Relaxed surfaces of Ba3P2Li2 (R-3m)

Miller indices refer to the conventional cell with roughly a = 4.4 Å, c = 38.1 Å. A slab's termination, or an adsorbate's site, needn't be the most stable one. Unless it was free, the lattice is the bulk crystal's, which may come from another functional.

A (0001) slab with N added as an adsorbate (Ba9Li6NP6), relaxed in RPBE with the first 12 atoms held:
22
Lattice="0 7.7713 0 -6.7302 3.8857 0 0 0 24.6439" pbc="T T F"
Ba 0 0 6.606
Ba -2.243 3.886 6.606
Ba -4.487 7.771 6.606
P -2.243 1.295 8.806
Li -4.487 2.59 8.791
Li 0 2.59 8.791
P -4.487 5.181 8.806
P 0 5.181 8.806
Li -2.243 6.476 8.791
Ba 0 0 11.072
Ba -2.243 3.886 11.072
Ba -4.487 7.771 11.072
P -4.526 2.613 13.186
P -2.243 6.432 13.185
P -6.691 6.498 13.186
Li -4.486 5.18 13.288
Li -0.001 5.18 13.288
Li -2.243 1.298 13.562
Ba -4.272 7.894 15.448
Ba -0.215 7.894 15.448
Ba -2.243 3.637 15.454
N -2.243 1.295 15.808
